Relaxed surfaces of YCoN (P42/mmc)

Miller indices refer to the conventional cell with roughly a = 3.6 Å, c = 6.5 Å. A slab's termination, or an adsorbate's site, needn't be the most stable one. Unless it was free, the lattice is the bulk crystal's, which may come from another functional.

A (001) slab (8 Co, 8 N and 8 Y atoms, net moment 9.4 μB), relaxed in r2SCAN:
24
Lattice="5.0818 0 0 0 5.0818 0 0 0 28.6509" pbc="T T F"
Y 0 0 7.865
Co 2.541 0 9.358
N 1.169 1.169 9.385
Co 0 2.541 9.358
N 3.913 3.913 9.385
Y 2.541 2.541 10.793
Y 0 0 11.104
N 3.782 1.3 12.649
N 1.3 3.782 12.649
Co 2.541 0 12.665
Co 0 2.541 12.665
Y 2.541 2.541 14.273
Y 0 0 14.378
Co 2.541 0 15.986
N 1.241 1.241 16.002
Co 0 2.541 15.986
N 3.841 3.841 16.002
Y 2.541 2.541 17.547
Y 0 0 17.857
Co 2.541 0 19.293
N 3.71 1.372 19.266
Co 0 2.541 19.293
N 1.372 3.71 19.266
Y 2.541 2.541 20.786

A (001) slab (4 Co, 4 N and 4 Y atoms, net moment 6.1 μB), relaxed in r2SCAN with the first 6 atoms held:
12
Lattice="3.5934 0 0 0 3.5934 0 0 0 26.982" pbc="T T F"
N 0 1.797 10.988
Co 1.797 1.797 10.988
Y 0 0 12.657
N 1.797 0 14.325
Co 1.797 1.797 14.325
Y 0 0 15.994
N 1.797 0 7.807
Co 1.797 1.797 7.771
Y 0 0 9.24
N 0 1.797 17.722
Co 1.797 1.797 17.711
Y 0 0 19.243

A (102) slab (20 Co, 20 N and 20 Y atoms, net moment 25.1 μB), relaxed in r2SCAN:
60
Lattice="7.1867 0 0 0 9.8087 0 0 0 27.5275" pbc="T T F"
N 1.797 0.219 7.978
Y 0.039 1.195 8.814
Y 3.554 1.195 8.814
Co 1.797 8.532 8.848
Y 0.006 5.962 8.879
Y 3.587 5.962 8.879
N 0 3.609 8.984
N 3.593 3.609 8.984
Co 5.39 8.656 8.989
Co 1.797 3.701 9.12
Co 5.39 3.667 9.09
N 1.797 7.122 10.013
N 5.39 7.121 9.986
N 0.014 0.935 11.283
Co 1.797 0.936 11.334
N 3.579 0.935 11.283
Co 5.39 0.921 11.275
Co 1.797 5.824 11.292
Co 5.39 5.835 11.272
Y 0.002 8.287 11.278
Y 3.592 8.287 11.278
Y 3.594 3.381 11.376
Y 7.186 3.381 11.376
N 1.797 4.57 12.567
N 5.39 4.584 12.57
Y 0.006 0.754 13.748
Y 3.588 0.754 13.748
Co 5.39 3.199 13.735
Co 1.797 3.255 13.792
Y 3.599 5.7 13.779
Y 7.181 5.7 13.779
N 0 8.131 13.764
Co 1.797 8.123 13.774
N 3.593 8.131 13.764
Co 5.39 8.139 13.753
N 1.797 1.87 14.958
N 5.39 1.883 14.96
Co 5.39 0.629 16.236
Y 0.001 3.072 16.151
Y 3.593 3.072 16.151
N 3.607 5.518 16.244
Co 5.39 5.518 16.194
N 7.173 5.518 16.244
Y 3.595 7.975 16.25
Y 7.185 7.975 16.25
Co 1.797 0.618 16.255
Co 1.797 5.532 16.253
N 1.797 9.141 17.541
N 5.39 9.14 17.514
Co 1.797 2.786 18.438
Co 5.39 2.753 18.408
N 0 2.844 18.544
N 3.593 2.844 18.544
Co 1.797 7.606 18.538
Y 3.599 0.491 18.648
Y 7.181 0.491 18.648
Y 3.633 5.258 18.713
Y 7.147 5.258 18.713
Co 5.39 7.73 18.68
N 5.39 6.234 19.55

A (101) slab (16 Co, 16 N and 16 Y atoms, net moment 19.5 μB), relaxed in r2SCAN:
48
Lattice="3.5934 0 0 0 15.1623 0 0 0 27.9563" pbc="T T F"
Co 1.797 14.033 7.507
Y 0 11.888 8.508
Y 0 4.375 8.626
N 1.797 5.872 9.088
N 1.797 13.425 9.192
N 0 9.67 9.338
N 0 2.14 9.36
Co 1.797 2.219 9.43
Co 1.797 9.781 9.448
Y 0 7.341 9.91
Y 0 14.974 9.888
Co 1.797 5.041 10.817
Co 1.797 12.612 10.814
Y 0 2.689 11.688
Y 0 10.267 11.672
Co 1.797 0.303 12.319
Co 1.797 7.892 12.326
N 0 0.359 12.363
N 1.797 4.217 12.42
N 0 7.939 12.361
N 1.797 11.787 12.437
Y 0 5.661 13.193
Y 0 13.236 13.192
Co 1.797 3.339 13.969
Co 1.797 10.888 13.987
Y 0 0.992 14.764
Y 0 8.566 14.764
N 1.797 2.441 15.519
N 1.797 10.01 15.536
N 0 6.289 15.596
Co 1.797 6.336 15.631
N 0 13.868 15.593
Co 1.797 13.925 15.638
Y 0 3.961 16.284
Y 0 11.539 16.268
Co 1.797 1.616 17.142
Co 1.797 9.186 17.139
Y 0 6.887 18.046
Y 0 14.416 18.068
Co 1.797 4.446 18.508
Co 1.797 12.008 18.526
N 0 4.558 18.618
N 0 12.087 18.596
N 1.797 0.802 18.764
N 1.797 8.356 18.868
Y 0 9.852 19.33
Y 0 2.339 19.448
Co 1.797 0.194 20.45

A (100) slab (12 Co, 12 N and 12 Y atoms, net moment 13.3 μB), relaxed in r2SCAN:
36
Lattice="3.5934 0 0 0 13.3509 0 0 0 26.0801" pbc="T T F"
N 1.798 6.52 7.658
Y 0.001 8.13 7.812
Y 0.001 4.921 7.945
Co 1.798 0.914 9.427
N 0.001 9.825 9.416
Co 1.798 9.715 9.46
Co 1.798 3.335 9.644
Co 1.798 6.588 9.554
N 0.001 3.393 9.673
Y 0.001 11.696 10.903
N 1.798 13.311 10.973
Y 0.001 8.293 11.261
Y 0.001 1.718 11.38
Y 0.001 5.019 11.443
N 1.798 6.627 11.368
N 0.001 10.085 12.836
Co 1.798 10.117 12.827
Co 1.798 13.27 12.855
N 0.001 3.41 13.209
Co 1.798 3.442 13.217
Co 1.798 6.595 13.19
Y 0.001 11.694 14.601
Y 0.001 8.393 14.665
N 1.798 13.302 14.676
Y 0.001 1.618 14.784
Y 0.001 5.02 15.142
N 1.798 6.636 15.071
Co 1.798 10.011 16.401
N 0.001 10.068 16.372
Co 1.798 13.264 16.49
Co 1.798 3.04 16.585
N 0.001 3.149 16.629
Co 1.798 7.589 16.617
Y 0.001 11.596 18.1
Y 0.001 1.455 18.232
N 1.798 13.196 18.387

A (103) slab (12 Co, 12 N and 12 Y atoms, net moment 16.1 μB), relaxed in r2SCAN with the first 16 atoms held:
36
Lattice="3.5934 0 0 0 12.6796 0 0 0 26.1778" pbc="T T F"
Y 0 4.393 10.961
N 1.797 0.459 11.434
N 0 6.799 11.434
Co 1.797 6.799 11.434
Y 0 9.205 11.907
Co 1.797 11.611 12.379
Y 0 1.338 12.852
N 0 3.744 13.325
Co 1.797 3.744 13.325
N 1.797 10.084 13.325
Y 0 6.15 13.798
Co 1.797 8.556 14.271
Y 0 10.962 14.744
N 0 0.689 15.217
Co 1.797 0.689 15.217
N 1.797 7.029 15.217
N 0 0.607 7.789
Co 1.797 0.588 7.785
N 1.797 6.722 8.003
Y 0 2.849 8.073
Co 1.797 5.168 8.708
Y 0 7.568 8.912
N 1.797 3.551 9.523
N 0 9.897 9.647
Co 1.797 9.966 9.763
Y 0 12.265 9.901
Co 1.797 1.999 10.477
Y 0 3.072 15.673
Co 1.797 5.523 16.184
Y 0 7.989 16.663
Co 1.797 10.338 16.93
N 0 10.337 17.048
N 1.797 3.975 17.136
Y 0 0.003 17.558
Co 1.797 2.288 17.903
Y 0 4.676 18.433

A (101) slab (32 Co, 32 N and 32 Y atoms, net moment 37.8 μB), relaxed in r2SCAN:
96
Lattice="7.1867 0 0 3.5934 15.1623 0 0 0 27.9563" pbc="T T F"
Co 2.446 1.061 7.506
Co 4.727 1.061 7.506
Y 7.18 3.3 8.487
Y 3.587 3.351 8.537
Y 3.587 10.82 8.62
Y 7.18 10.818 8.616
N 1.701 1.707 9.03
N 5.472 1.707 9.03
N 5.388 9.324 9.067
N 8.972 9.324 9.067
N 7.18 5.524 9.294
N 3.587 5.573 9.315
N 3.587 13.067 9.336
Co 1.787 5.418 9.405
Co 5.386 5.418 9.405
Co 5.386 12.988 9.418
N 7.18 13.041 9.385
Co 8.974 12.988 9.418
Y 7.18 0.22 9.9
Y 3.587 7.872 9.887
Y 7.18 7.861 9.88
Y 3.587 0.21 9.964
Co 1.77 2.573 10.708
Co 5.404 2.573 10.708
Co 5.38 10.153 10.812
Co 8.979 10.153 10.812
Y 3.587 4.921 11.626
Y 7.18 4.912 11.619
Y 3.587 12.483 11.671
Y 7.18 12.473 11.69
N 3.587 7.242 12.331
N 7.18 7.237 12.324
Co 1.79 7.28 12.3
Co 5.383 7.28 12.3
Co 5.381 14.84 12.338
Co 8.979 14.84 12.338
N 1.787 3.377 12.354
N 5.386 3.377 12.354
N 5.381 10.971 12.43
N 8.979 10.971 12.43
N 3.587 14.805 12.355
N 7.18 14.794 12.39
Y 3.587 1.935 13.129
Y 7.18 1.934 13.13
Y 3.587 9.514 13.173
Y 7.18 9.508 13.168
Co 1.79 4.263 13.911
Co 5.383 4.263 13.911
Co 5.383 11.843 13.98
Co 8.976 11.843 13.98
Y 3.587 6.598 14.723
Y 7.18 6.592 14.718
Y 3.587 14.172 14.762
Y 7.18 14.171 14.762
N 3.587 1.312 15.502
N 7.18 1.301 15.536
N 1.788 5.135 15.461
N 5.386 5.135 15.461
N 5.38 12.729 15.537
N 8.98 12.729 15.537
Co 1.788 1.266 15.554
Co 5.385 1.266 15.554
Co 5.383 8.826 15.591
Co 8.976 8.826 15.591
N 3.587 8.869 15.567
N 7.18 8.864 15.561
Y 3.587 3.633 16.201
Y 7.18 3.623 16.22
Y 3.587 11.194 16.272
Y 7.18 11.185 16.265
Co 1.787 5.953 17.079
Co 5.386 5.953 17.079
Co 5.363 13.533 17.183
Co 8.997 13.533 17.183
Y 3.587 0.733 17.927
Y 7.18 0.723 17.991
Y 3.587 8.245 18.011
Y 7.18 8.234 18.004
Co 1.792 3.118 18.473
N 3.587 3.065 18.506
Co 5.381 3.118 18.473
Co 5.381 10.688 18.486
Co 8.979 10.688 18.486
N 7.18 3.039 18.555
N 7.18 10.533 18.576
N 3.587 10.582 18.597
N 1.794 6.782 18.824
N 5.379 6.782 18.824
N 5.294 14.399 18.861
N 9.065 14.399 18.861
Y 3.587 5.288 19.275
Y 7.18 5.286 19.272
Y 3.587 12.806 19.405
Y 7.18 12.755 19.355
Co 6.04 15.045 20.385
Co 8.32 15.045 20.385
